Relaxed structures from a DFT study of these cases:
- MoCl5 adsorbed on a full inhibitor layer of ethanol (bound by EtOH + OH* → C2H5O* + H2O; 3.4 per nm²) on amorphous MoO3 with 4.1 OH per nm² (a model of molybdenum's native oxide)
- the reaction [C2H5O]* + MoCl5 → Cl* + [C2H5O]MoCl4 at a full inhibitor layer of ethanol (bound by EtOH + OH* → C2H5O* + H2O; 3.4 per nm²) on amorphous MoO3 with 4.1 OH per nm² (a model of molybdenum's native oxide)
- the reaction O-H* + MoCl5 → O-MoCl4* + HCl at a full inhibitor layer of ethanol (bound by EtOH + OH* → C2H5O* + H2O; 3.4 per nm²) on amorphous MoO3 with 4.1 OH per nm² (a model of molybdenum's native oxide)
- MoCl5 adsorbed on a full inhibitor layer of ethanol (bound by EtOH + OH* → C2H5O* + H2O; 3.4 per nm²), less one molecule per cell, on amorphous MoO3 with 4.1 OH per nm² (a model of molybdenum's native oxide)
- the reaction O-H* + MoCl5 → O-MoCl4* + HCl at a full inhibitor layer of ethanol (bound by EtOH + OH* → C2H5O* + H2O; 3.4 per nm²), less one molecule per cell, on amorphous MoO3 with 4.1 OH per nm² (a model of molybdenum's native oxide)
- the reaction [C2H5O]* + MoCl5 → Cl* + [C2H5O]MoCl4 at a full inhibitor layer of ethanol (bound by EtOH + OH* → C2H5O* + H2O; 3.4 per nm²), less one molecule per cell, on amorphous MoO3 with 4.1 OH per nm² (a model of molybdenum's native oxide)
- the reaction MoCl5 → MoCl4* + Cl* at a full inhibitor layer of ethanol (bound by EtOH + OH* → C2H5O* + H2O; 3.4 per nm²), less one molecule per cell, on amorphous MoO3 with 4.1 OH per nm² (a model of molybdenum's native oxide)

They can include metastable forms and reference structures, such as a clean host or a free molecule. Learned potentials proposed many of the starting structures, and made any amorphous part.

A slab (C10H26Mo24O75), relaxed in r2SCAN+rVV10 with the first 43 atoms held:
135
Lattice="13 0 0 -6.5 11.2583 0 0 0 27.5" pbc="T T F"
O -2.151 4.494 6
O -0.95 9.185 7.229
O 8.567 1.091 7.396
Mo -2.117 4.834 7.626
O -1.539 6.527 7.747
O 6.435 5.624 7.984
O 9.152 5.327 8.115
O -0.499 4.087 8.322
O 10.257 3.019 8.43
O 5.813 8.746 8.506
O 2.169 2.164 8.592
O 3.189 4.625 8.637
Mo -1.074 8.255 8.609
O 0.763 7.199 8.722
Mo 8.963 1.84 8.828
O 2.924 8.847 8.979
O 7.749 3.328 9.081
Mo 7.602 5.463 9.164
O -2.623 8.65 9.317
O 4.824 2.537 9.488
Mo 2.947 3.269 9.6
O 0.022 9.267 9.84
O 9.829 0.616 9.915
O -0.38 1.605 9.937
O 7.693 7.056 9.885
Mo 1.635 8.255 9.87
Mo -0.291 3.282 9.985
O -5.095 9.765 10.029
O 7.378 1.193 10.089
Mo 6.277 8.704 10.109
O -2.503 11.09 10.23
Mo 6.331 2.698 10.397
O 1.331 3.843 10.587
O 6.424 4.612 10.554
O -1.199 6.78 10.633
O 5.244 7.024 10.683
O 5.21 9.742 10.907
Mo -3.538 9.984 10.949
O 9.081 5.018 10.977
O -1.529 3.874 11.064
O 2.178 7.141 11.236
O 3.85 4.557 11.278
O 2.118 9.838 11.312
O 3.004 2.07 11.454
Mo 9.031 0.249 11.628
O 9.09 2.44 11.664
Mo 4.903 5.768 11.885
O -2.747 8.55 11.971
O 6.01 2.498 12.069
Mo 9.689 4.021 12.266
Mo -1.533 7.195 12.263
O -4.081 10.912 12.337
O 7.012 8.287 12.441
O 10.327 0.177 12.671
O 0.115 7.739 12.782
O 7.565 0.556 12.884
O -2.091 5.649 12.904
Mo 2.754 1.732 13.147
O 6.17 5.159 13.082
O 3.92 6.648 13.08
O 0.861 1.971 13.181
Mo 1.956 7.165 13.227
O 4.612 0.844 13.45
O 11.079 2.958 13.486
O 8.62 4.336 13.615
Mo 6.269 1.259 13.94
O 3.309 3.153 13.854
O 1.516 5.786 14.099
Mo 7.164 8.368 14.167
Mo -0.618 2.08 14.322
O 2.291 8.436 14.286
O -2.009 7.769 14.39
O 6.534 2.922 14.636
O -4.487 9.337 14.602
O 7.506 6.665 14.816
O 11.99 0.45 14.875
Mo 6.841 4.87 14.853
O 2.462 0.778 14.994
O 5.736 9.062 14.968
O 6.425 0.295 15.345
O -0.152 2.962 15.682
O 5.412 5.159 15.667
H -1.365 10.719 15.696
H -0.905 5.653 15.797
O -2.185 10.175 15.837
O 9.604 2.054 15.931
H 1.489 9.651 16.029
Mo -2.004 8.168 16.068
O 3.395 10.309 16.193
O 7.975 4.457 16.319
H -2.138 4.576 16.425
Mo -4.029 10.9 16.363
O -0.392 8.288 16.545
Mo 5.175 10.353 16.514
C -1.54 5.457 16.667
O -5.763 10.626 16.653
C 2.173 9.917 16.829
O -2.486 6.544 16.862
Mo 8.671 2.887 17.078
O -3.631 8.911 17.142
H 4.824 2.798 17.169
H 2.743 7.897 17.304
H 7.442 8.176 17.313
H 1.799 10.827 17.31
O 11.601 0.577 17.608
O 7.269 1.811 17.589
O 5.313 9.11 17.642
O 2.957 0.564 17.69
H -0.001 4.464 17.743
C 2.36 8.786 17.806
C -0.718 5.268 17.914
H 8.725 7.135 17.949
C -4.625 8.164 17.881
H -0.161 6.179 18.142
C 5.191 2.886 18.193
H 1.382 8.544 18.223
H 5.652 3.869 18.317
H 5.704 0.798 18.386
H 0.43 1.039 18.398
O 9.636 3.274 18.42
C 6.17 1.779 18.506
C -0.629 1.178 18.639
H -0.859 2.245 18.611
H 3.034 9.051 18.621
H -1.358 5.01 18.758
H 4.332 2.814 18.861
C -4.821 8.777 19.246
H -5.149 9.814 19.168
H 6.568 1.861 19.523
H 7.411 8.219 19.786
H -3.894 8.744 19.821
C 12.014 0.567 19.976
H 5.69 10.748 19.972
H 10.965 0.753 20.211
H -0.371 1.014 20.759

A slab (C10Cl5H26Mo25O75, net moment 1 μB), relaxed in r2SCAN+rVV10 with the first 43 atoms held:
141
Lattice="13 0 0 -6.5 11.2583 0 0 0 30" pbc="T T F"
O -2.151 4.494 6
O -0.95 9.185 7.229
O 8.567 1.091 7.396
Mo -2.117 4.834 7.626
O -1.539 6.527 7.747
O 6.435 5.624 7.984
O 9.152 5.327 8.115
O -0.499 4.087 8.322
O 10.257 3.019 8.43
O 5.813 8.746 8.506
O 2.169 2.164 8.592
O 3.189 4.625 8.637
Mo -1.074 8.255 8.609
O 0.763 7.199 8.722
Mo 8.963 1.84 8.828
O 2.924 8.847 8.979
O 7.749 3.328 9.081
Mo 7.602 5.463 9.164
O -2.623 8.65 9.317
O 4.824 2.537 9.488
Mo 2.947 3.269 9.6
O 0.022 9.267 9.84
O 9.829 0.616 9.915
O -0.38 1.605 9.937
O 7.693 7.056 9.885
Mo 1.635 8.255 9.87
Mo -0.291 3.282 9.985
O -5.095 9.765 10.029
O 7.378 1.193 10.089
Mo 6.277 8.704 10.109
O -2.503 11.09 10.23
Mo 6.331 2.698 10.397
O 1.331 3.843 10.587
O 6.424 4.612 10.554
O -1.199 6.78 10.633
O 5.244 7.024 10.683
O 5.21 9.742 10.908
Mo -3.538 9.984 10.949
O 9.081 5.018 10.977
O -1.529 3.874 11.064
O 2.178 7.141 11.236
O 3.85 4.557 11.278
O 2.118 9.838 11.312
O 3.017 2.066 11.459
Mo 9.033 0.25 11.634
O 9.088 2.441 11.664
Mo 4.894 5.776 11.887
O -2.747 8.547 11.966
O 6.007 2.498 12.069
Mo 9.69 4.023 12.265
Mo -1.539 7.187 12.264
O -4.072 10.906 12.342
O 7.043 8.285 12.396
O 10.331 0.177 12.677
O 0.1 7.741 12.795
O 7.571 0.562 12.902
O -2.077 5.627 12.892
Mo 2.745 1.711 13.144
O 0.842 1.885 13.115
O 6.177 5.189 13.072
O 3.917 6.66 13.082
Mo 1.955 7.19 13.233
O 4.616 0.859 13.473
O 11.047 2.951 13.503
O 8.621 4.353 13.616
Mo 6.274 1.286 13.95
O 3.24 3.144 13.872
O 1.528 5.825 14.131
Mo 7.171 8.392 14.12
Mo -0.584 2.133 14.299
O 2.289 8.477 14.271
O -2.084 7.716 14.382
O -4.468 9.341 14.542
O 6.531 2.968 14.608
Mo 6.865 4.892 14.835
O 7.505 6.697 14.797
O 5.734 9.151 14.86
O 2.452 0.764 15.009
O 11.976 0.615 15.067
O 6.433 0.371 15.386
O -0.009 3.154 15.514
O 5.442 5.181 15.657
H -0.833 5.637 15.728
H -1.36 10.729 15.719
O -2.166 10.164 15.82
Mo -1.946 8.15 16.048
H 1.484 9.777 16.045
O 3.422 10.333 16.186
O 8.009 4.479 16.323
Mo -4.032 10.834 16.341
O -0.303 8.345 16.368
Mo 5.198 10.239 16.541
O 9.261 2.08 16.646
H -1.918 4.571 16.612
O -5.759 10.508 16.612
H 4.19 2.9 16.704
C -1.323 5.482 16.694
C 2.176 10.06 16.833
O -2.282 6.551 16.947
O -3.607 8.851 17.091
H 7.539 7.922 17.192
H 1.855 11.02 17.251
H 0.037 1.77 17.41
O 6.684 2.341 17.521
Mo 8.316 3.127 17.55
H 2.607 8.043 17.462
O 5.25 8.857 17.492
H 0.396 4.614 17.59
O 2.91 0.462 17.706
O 11.697 0.282 17.844
C 4.401 3.078 17.76
C -0.314 5.413 17.81
C -4.582 8.065 17.827
H 4.688 4.119 17.896
H 0.245 6.348 17.882
C 2.283 8.993 17.891
H 8.869 7.09 18.004
H 5.206 1.101 18.142
C -0.605 1.455 18.236
C 5.478 2.149 18.272
H 3.489 2.879 18.323
H 1.292 8.849 18.322
H 11.636 2.232 18.388
O 9.708 4.079 18.566
H 2.971 9.277 18.688
H -0.797 5.214 18.766
H -5.521 9.656 18.945
C -4.956 8.743 19.12
H 0.993 0.498 19.316
H 5.715 2.344 19.321
Cl 7.141 4.906 19.306
C 0.19 1.21 19.497
Cl 8.567 1.854 19.711
H 7.419 8.064 19.702
H -4.066 8.978 19.705
H 0.638 2.152 19.821
H -0.453 0.844 20.297
Mo 9.35 4.276 20.344
Cl -3.053 6.419 20.705
Cl -1.694 3.488 21.196
Cl 8.115 3.889 22.202

A slab (C10Cl5H26Mo25O75, net moment 1 μB), relaxed in r2SCAN+rVV10 with the first 43 atoms held:
141
Lattice="13 0 0 -6.5 11.2583 0 0 0 30" pbc="T T F"
O -2.151 4.494 6
O -0.95 9.185 7.229
O 8.567 1.091 7.396
Mo -2.117 4.834 7.626
O -1.539 6.527 7.747
O 6.435 5.624 7.984
O 9.152 5.327 8.115
O -0.499 4.087 8.322
O 10.257 3.019 8.43
O 5.813 8.746 8.506
O 2.169 2.164 8.592
O 3.189 4.625 8.637
Mo -1.074 8.255 8.609
O 0.763 7.199 8.722
Mo 8.963 1.84 8.828
O 2.924 8.847 8.979
O 7.749 3.328 9.081
Mo 7.602 5.463 9.164
O -2.623 8.65 9.317
O 4.824 2.537 9.488
Mo 2.947 3.269 9.6
O 0.022 9.267 9.84
O 9.829 0.616 9.915
O -0.38 1.605 9.937
O 7.693 7.056 9.885
Mo 1.635 8.255 9.87
Mo -0.291 3.282 9.985
O -5.095 9.765 10.029
O 7.378 1.193 10.089
Mo 6.277 8.704 10.109
O -2.503 11.09 10.23
Mo 6.331 2.698 10.397
O 1.331 3.843 10.587
O 6.424 4.612 10.554
O -1.199 6.78 10.633
O 5.244 7.024 10.683
O 5.21 9.742 10.908
Mo -3.538 9.984 10.949
O 9.081 5.018 10.977
O -1.529 3.874 11.064
O 2.178 7.141 11.236
O 3.85 4.557 11.278
O 2.118 9.838 11.312
O 3.017 2.066 11.458
Mo 9.031 0.249 11.633
O 9.099 2.444 11.675
Mo 4.898 5.774 11.886
O -2.746 8.549 11.974
O 6.012 2.492 12.067
Mo 9.695 4.03 12.266
Mo -1.531 7.198 12.264
O -4.072 10.911 12.339
O 7.019 8.28 12.421
O 10.336 0.171 12.666
O 0.115 7.753 12.773
O 7.576 0.56 12.908
O -2.083 5.646 12.9
O 0.855 1.94 13.137
O 6.186 5.187 13.069
O 3.92 6.654 13.081
Mo 2.766 1.726 13.151
Mo 1.977 7.253 13.222
O 4.623 0.861 13.489
O 11.076 2.977 13.523
O 8.629 4.351 13.621
O 3.275 3.165 13.858
Mo 6.285 1.275 13.969
Mo 7.163 8.372 14.148
O 2.353 8.635 14.105
Mo -0.583 2.116 14.309
O 1.564 5.984 14.262
O -2 7.755 14.404
O 6.539 2.957 14.609
O -4.49 9.35 14.569
Mo 6.865 4.891 14.834
O 7.54 6.67 14.807
O 5.73 9.066 14.924
O 11.932 0.543 14.959
O 2.439 0.786 14.986
O 6.453 0.358 15.403
O -0.064 3.039 15.62
O 5.43 5.18 15.635
H -1.024 5.576 15.713
H -1.382 10.736 15.743
O -2.196 10.181 15.816
H 1.417 9.733 16.028
Mo -2 8.17 16.081
O 3.366 10.278 16.103
Mo -4.066 10.872 16.336
O 7.964 4.455 16.353
Mo 5.133 10.377 16.509
H -2.145 4.556 16.613
O -0.389 8.316 16.553
O -5.797 10.594 16.616
C -1.524 5.451 16.679
H 2.512 8.513 16.695
C 2.259 9.577 16.694
H 3.881 2.999 16.754
O 8.879 1.951 16.875
O -2.456 6.553 16.895
O -3.655 8.909 17.111
H 7.458 8.066 17.297
H 0.183 4.572 17.58
O 5.205 9.115 17.616
O 2.894 0.516 17.684
O 11.537 0.504 17.71
O 6.343 2.572 17.661
Mo 8.055 3.167 17.676
C 4.056 3.326 17.781
H 4.311 4.385 17.778
C -0.523 5.374 17.802
H 0.042 6.304 17.884
C -4.633 8.181 17.896
H 8.78 7.191 18.078
C 1.973 10.092 18.084
H 1.73 11.152 18.059
H 3.132 3.178 18.341
C 5.14 2.509 18.444
H 4.873 1.453 18.494
H 1.113 9.546 18.474
O 9.537 4.016 18.665
H 0.931 1.042 18.839
H -1.012 5.171 18.754
H 2.816 9.933 18.758
H -0.096 2.488 18.861
H -5.394 9.872 19.003
C 11.824 0.647 19.098
C -4.921 8.908 19.185
C 0.055 1.5 19.297
Cl 7.057 5.183 19.283
H 5.379 2.886 19.44
H 10.942 1.115 19.546
H 5.444 10.901 19.522
H 7.404 8.3 19.79
H -4.002 9.068 19.75
Cl 8.117 2.046 19.943
H 0.239 1.619 20.366
Mo 9.172 4.389 20.409
Cl -3.001 6.476 20.639
Cl -1.982 3.449 21.36
Cl 7.879 4.291 22.268

A slab (C8ClH21Mo24O74), relaxed in r2SCAN+rVV10 with the first 43 atoms held:
128
Lattice="13 0 0 -6.5 11.2583 0 0 0 30" pbc="T T F"
O -2.151 4.494 6
O -0.95 9.185 7.229
O 8.567 1.091 7.396
Mo -2.117 4.834 7.626
O -1.539 6.527 7.747
O 6.435 5.624 7.984
O 9.152 5.327 8.115
O -0.499 4.087 8.322
O 10.257 3.019 8.43
O 5.813 8.746 8.506
O 2.169 2.164 8.592
O 3.189 4.625 8.637
Mo -1.074 8.255 8.609
O 0.763 7.199 8.722
Mo 8.963 1.84 8.828
O 2.924 8.847 8.979
O 7.749 3.328 9.081
Mo 7.602 5.463 9.164
O -2.623 8.65 9.317
O 4.824 2.537 9.488
Mo 2.947 3.269 9.6
O 0.022 9.267 9.84
O 9.829 0.616 9.915
O -0.38 1.605 9.937
O 7.693 7.056 9.885
Mo 1.635 8.255 9.87
Mo -0.291 3.282 9.985
O -5.095 9.765 10.029
O 7.378 1.193 10.089
Mo 6.277 8.704 10.109
O -2.503 11.09 10.23
Mo 6.331 2.698 10.397
O 1.331 3.843 10.587
O 6.424 4.612 10.554
O -1.199 6.78 10.633
O 5.244 7.024 10.683
O 5.21 9.742 10.908
Mo -3.538 9.984 10.949
O 9.081 5.018 10.977
O -1.529 3.874 11.064
O 2.178 7.141 11.236
O 3.85 4.557 11.278
O 2.118 9.838 11.312
O 3.012 2.059 11.453
Mo 9.032 0.249 11.632
O 9.078 2.447 11.692
Mo 4.89 5.776 11.885
O -2.74 8.557 11.978
O 6.002 2.486 12.066
Mo 9.68 4.036 12.278
Mo -1.521 7.21 12.263
O -4.083 10.9 12.342
O 7.051 8.278 12.418
O 10.324 0.182 12.685
O 0.132 7.777 12.748
O 7.554 0.537 12.884
O -2.094 5.674 12.911
Mo 2.734 1.708 13.14
O 0.829 1.912 13.101
O 6.153 5.151 13.076
O 3.922 6.662 13.081
Mo 1.962 7.228 13.225
O 4.605 0.844 13.484
O 11.046 2.995 13.519
O 8.607 4.378 13.617
O 3.242 3.137 13.863
Mo 6.269 1.247 13.95
Mo 7.148 8.391 14.145
O 1.529 5.897 14.171
O 2.332 8.547 14.207
Mo -0.57 2.198 14.306
O -1.887 7.805 14.424
O 6.562 2.926 14.602
O -4.434 9.246 14.602
Mo 6.795 4.846 14.841
O 7.347 6.689 14.843
O 5.738 9.238 14.838
O 2.395 0.738 14.964
O 11.97 0.709 15.124
O 6.452 0.325 15.377
O 0.018 3.247 15.489
O 5.369 5.052 15.678
H -1.038 5.575 15.808
H -1.371 10.754 15.778
O -2.188 10.2 15.859
H 1.471 9.813 16
Mo -2.009 8.186 16.106
O 3.406 10.423 16.122
O 7.985 4.5 16.319
H -2.345 4.567 16.426
Mo -4.048 10.889 16.365
Mo 5.183 10.302 16.534
O -5.77 10.506 16.633
C -1.704 5.42 16.662
O -0.436 8.263 16.704
C 2.263 9.809 16.742
O -2.603 6.556 16.807
H 2.532 8.773 16.968
O -3.622 8.946 17.197
H 0.171 1.676 17.444
H 7.492 8.1 17.371
O 5.099 8.896 17.448
H 8.139 0.359 17.734
O 2.852 0.61 17.669
H -0.201 4.421 17.789
O 11.714 0.299 17.88
H 11.593 2.32 17.934
O 6.727 2.446 17.886
C -0.921 5.226 17.936
Mo 7.875 3.672 17.971
C -4.601 8.215 17.972
C 1.873 10.582 17.979
C -0.661 1.549 18.141
H -0.364 6.131 18.183
H 8.815 7.226 18.152
O 9.359 2.947 18.326
H 0.977 10.122 18.4
H 2.664 10.563 18.731
H -1.582 4.972 18.766
H -5.336 9.908 19.096
C -4.894 8.927 19.269
C -0.193 1.604 19.575
Cl 7.318 5.129 19.607
H 0.583 0.861 19.758
H 0.23 2.59 19.776
H 7.394 8.334 19.846
H -3.983 9.049 19.858
H 11.977 1.435 20.261

A slab (C8Cl5H22Mo25O75, net moment 1 μB), relaxed in r2SCAN+rVV10 with the first 43 atoms held:
135
Lattice="13 0 0 -6.5 11.2583 0 0 0 30" pbc="T T F"
O -2.151 4.494 6
O -0.95 9.185 7.229
O 8.567 1.091 7.396
Mo -2.117 4.834 7.626
O -1.539 6.527 7.747
O 6.435 5.624 7.984
O 9.152 5.327 8.115
O -0.499 4.087 8.322
O 10.257 3.019 8.43
O 5.813 8.746 8.506
O 2.169 2.164 8.592
O 3.189 4.625 8.637
Mo -1.074 8.255 8.609
O 0.763 7.199 8.722
Mo 8.963 1.84 8.828
O 2.924 8.847 8.979
O 7.749 3.328 9.081
Mo 7.602 5.463 9.164
O -2.623 8.65 9.317
O 4.824 2.537 9.488
Mo 2.947 3.269 9.6
O 0.022 9.267 9.84
O 9.829 0.616 9.915
O -0.38 1.605 9.937
O 7.693 7.056 9.885
Mo 1.635 8.255 9.87
Mo -0.291 3.282 9.985
O -5.095 9.765 10.029
O 7.378 1.193 10.089
Mo 6.277 8.704 10.109
O -2.503 11.09 10.23
Mo 6.331 2.698 10.397
O 1.331 3.843 10.587
O 6.424 4.612 10.554
O -1.199 6.78 10.633
O 5.244 7.024 10.683
O 5.21 9.742 10.908
Mo -3.538 9.984 10.949
O 9.081 5.018 10.977
O -1.529 3.874 11.064
O 2.178 7.141 11.236
O 3.85 4.557 11.278
O 2.118 9.838 11.312
O 3.036 2.061 11.46
Mo 9.025 0.251 11.622
O 9.064 2.46 11.71
Mo 4.89 5.778 11.878
O -2.717 8.582 11.967
O 5.974 2.454 12.058
Mo 9.66 4.045 12.3
Mo -1.508 7.23 12.263
O -4.081 10.91 12.348
O 7.153 8.245 12.363
O 10.321 0.193 12.669
O 0.175 7.735 12.733
O 7.542 0.512 12.854
O -2.132 5.732 12.934
O 6.201 5.186 12.985
Mo 2.743 1.696 13.138
O 0.871 2.063 13.078
O 3.917 6.668 13.094
Mo 1.951 7.09 13.222
O 11.055 3.06 13.516
O 4.595 0.719 13.561
O 8.591 4.387 13.654
O 3.369 3.06 13.905
O 1.49 5.62 13.901
Mo 6.287 1.208 13.962
Mo 7.158 8.33 14.098
Mo -0.55 2.248 14.287
O -1.785 7.99 14.381
O 2.204 8.244 14.459
O 6.538 2.921 14.585
O -4.454 9.177 14.668
O 5.718 9.19 14.668
Mo 6.7 4.814 14.826
O 7.301 6.648 14.831
H -2.22 10.695 14.786
O 2.223 0.746 14.935
O 12.011 0.692 14.941
H 2.855 9.55 15.149
O 6.583 0.342 15.367
O 5.14 5.069 15.353
O 3.363 10.333 15.499
O -0.043 3.208 15.583
H -1.675 5.386 15.645
O -2.384 10.362 15.691
Mo -2.147 8.344 16.045
Mo 4.995 10.249 16.312
Mo -4.257 10.937 16.376
H 2.802 4.672 16.515
H 9.947 4.717 16.54
O -2.962 6.748 16.546
O 7.468 4.589 16.557
C -2.265 5.472 16.563
O -5.978 10.495 16.6
O -0.675 8.307 16.844
H 4.397 2.771 16.868
O 4.9 8.824 17.187
H 2.002 3.312 17.304
O -3.605 9.195 17.275
C 2.763 4.083 17.431
O 11.313 0.279 17.582
H -0.144 1.616 17.617
O 2.567 0.721 17.661
C 4.087 3.415 17.699
H -0.958 4.348 17.81
C -1.408 5.342 17.797
H -0.6 6.073 17.804
O 5.108 4.403 17.869
C 12.082 1.245 18.295
H 2.477 4.726 18.263
Mo 6.837 4.77 18.32
H 11.395 2.062 18.525
H -4.007 7.625 18.525
H 4.076 2.807 18.609
C -4.072 8.712 18.562
H -5.127 8.986 18.644
H -2.01 5.467 18.697
O 6.798 6.394 18.672
O 8.543 4.206 18.987
H -6.19 11.057 19.305
C -0.339 0.64 19.55
H -2.191 8.986 19.57
C -3.235 9.284 19.678
H -3.292 10.373 19.698
Cl 8.943 1.406 19.88
H 0.257 1.394 20.067
H 11.868 0.306 20.217
Cl 6.254 3.613 20.356
H -3.601 8.897 20.63
Mo 8.921 3.59 20.707
Cl -1.835 3.575 20.935
Cl 8.847 5.817 21.422
Cl 8.269 2.87 22.749

A slab (C8Cl5H22Mo25O75, net moment 1 μB), relaxed in r2SCAN+rVV10 with the first 43 atoms held:
135
Lattice="13 0 0 -6.5 11.2583 0 0 0 30" pbc="T T F"
O -2.151 4.494 6
O -0.95 9.185 7.229
O 8.567 1.091 7.396
Mo -2.117 4.834 7.626
O -1.539 6.527 7.747
O 6.435 5.624 7.984
O 9.152 5.327 8.115
O -0.499 4.087 8.322
O 10.257 3.019 8.43
O 5.813 8.746 8.506
O 2.169 2.164 8.592
O 3.189 4.625 8.637
Mo -1.074 8.255 8.609
O 0.763 7.199 8.722
Mo 8.963 1.84 8.828
O 2.924 8.847 8.979
O 7.749 3.328 9.081
Mo 7.602 5.463 9.164
O -2.623 8.65 9.317
O 4.824 2.537 9.488
Mo 2.947 3.269 9.6
O 0.022 9.267 9.84
O 9.829 0.616 9.915
O -0.38 1.605 9.937
O 7.693 7.056 9.885
Mo 1.635 8.255 9.87
Mo -0.291 3.282 9.985
O -5.095 9.765 10.029
O 7.378 1.193 10.089
Mo 6.277 8.704 10.109
O -2.503 11.09 10.23
Mo 6.331 2.698 10.397
O 1.331 3.843 10.587
O 6.424 4.612 10.554
O -1.199 6.78 10.633
O 5.244 7.024 10.683
O 5.21 9.742 10.908
Mo -3.538 9.984 10.949
O 9.081 5.018 10.977
O -1.529 3.874 11.064
O 2.178 7.141 11.236
O 3.85 4.557 11.278
O 2.118 9.838 11.312
O 2.937 2.069 11.547
Mo 9.047 0.243 11.635
O 9.152 2.433 11.649
Mo 4.898 5.777 11.908
O -2.723 8.572 11.982
O 5.961 2.445 12.052
Mo 9.712 4.026 12.233
Mo -1.509 7.224 12.261
O 7.074 8.196 12.404
O -4.098 10.882 12.351
O 10.311 0.186 12.736
O 0.157 7.799 12.727
O 7.558 0.552 12.791
O -2.115 5.704 12.905
O 6.125 5.21 13.102
O 3.887 6.708 13.081
Mo 2.701 1.662 13.219
Mo 1.984 7.259 13.215
O 0.762 1.851 13.321
O -1.747 3.11 13.388
O 4.505 0.778 13.61
O 8.651 4.274 13.595
Mo 6.275 1.162 13.948
O 3.164 3.078 13.99
O 1.507 5.911 14.097
Mo 7.202 8.231 14.134
O 2.299 8.591 14.26
O -1.873 7.828 14.413
Mo -0.645 2.287 14.462
O 6.601 2.762 14.637
O -4.502 9.266 14.572
Mo 6.92 4.75 14.879
O 7.599 6.623 14.859
O 5.717 8.942 14.909
H -2.095 10.619 14.871
O 12.186 0.464 15.099
O 2.281 0.664 15.146
O 6.569 0.116 15.233
H 2.955 9.484 15.166
O 0.109 3.376 15.485
O -2.285 10.217 15.739
O 10.613 2.403 15.788
O 5.577 4.952 15.832
O 3.529 10.123 15.757
Mo -1.792 8.189 16.104
Mo 5.238 10.366 16.219
O 8.289 4.257 16.255
Mo -4.115 10.701 16.412
O -0.22 8.622 16.506
O -5.868 10.203 16.736
Mo 9.306 2.895 16.872
O -1.836 6.542 16.931
Cl 3.127 6.624 16.863
O 8.233 1.452 17.149
H 5.589 1.939 17.132
O -3.484 8.761 17.119
H -0.898 4.813 17.446
H 0.137 6.261 17.439
O 5.038 8.726 17.53
H 7.674 7.999 17.629
O 11.496 0.108 17.721
C -0.843 5.866 17.73
O 2.758 0.3 17.809
H 0.506 11.221 17.75
H 0.574 1.803 17.856
H -3.956 6.917 17.912
C -4.303 7.946 18.007
C 7.256 0.968 18.092
C 6.051 1.876 18.117
H 6.316 2.885 18.445
O 9.94 3.396 18.359
H -0.847 2.604 18.57
Mo 4.175 7.655 18.637
C -0.108 1.816 18.705
Cl 5.825 6.031 18.692
H 5.309 1.476 18.81
Cl 2.489 9.268 18.802
C 12.225 0.473 18.897
H 7.748 0.906 19.066
H 6.453 10.935 19.073
C -1.106 6.065 19.201
C -4.213 8.446 19.425
H -2.094 5.695 19.476
H -1.015 7.119 19.469
H -4.549 9.482 19.501
H 0.479 2.038 19.599
H 11.501 0.478 19.715
H -0.356 5.514 19.772
H -3.19 8.384 19.798
Cl 2.822 6.33 20.038
H 8.145 7.834 20.061
Cl 5.17 8.582 20.54
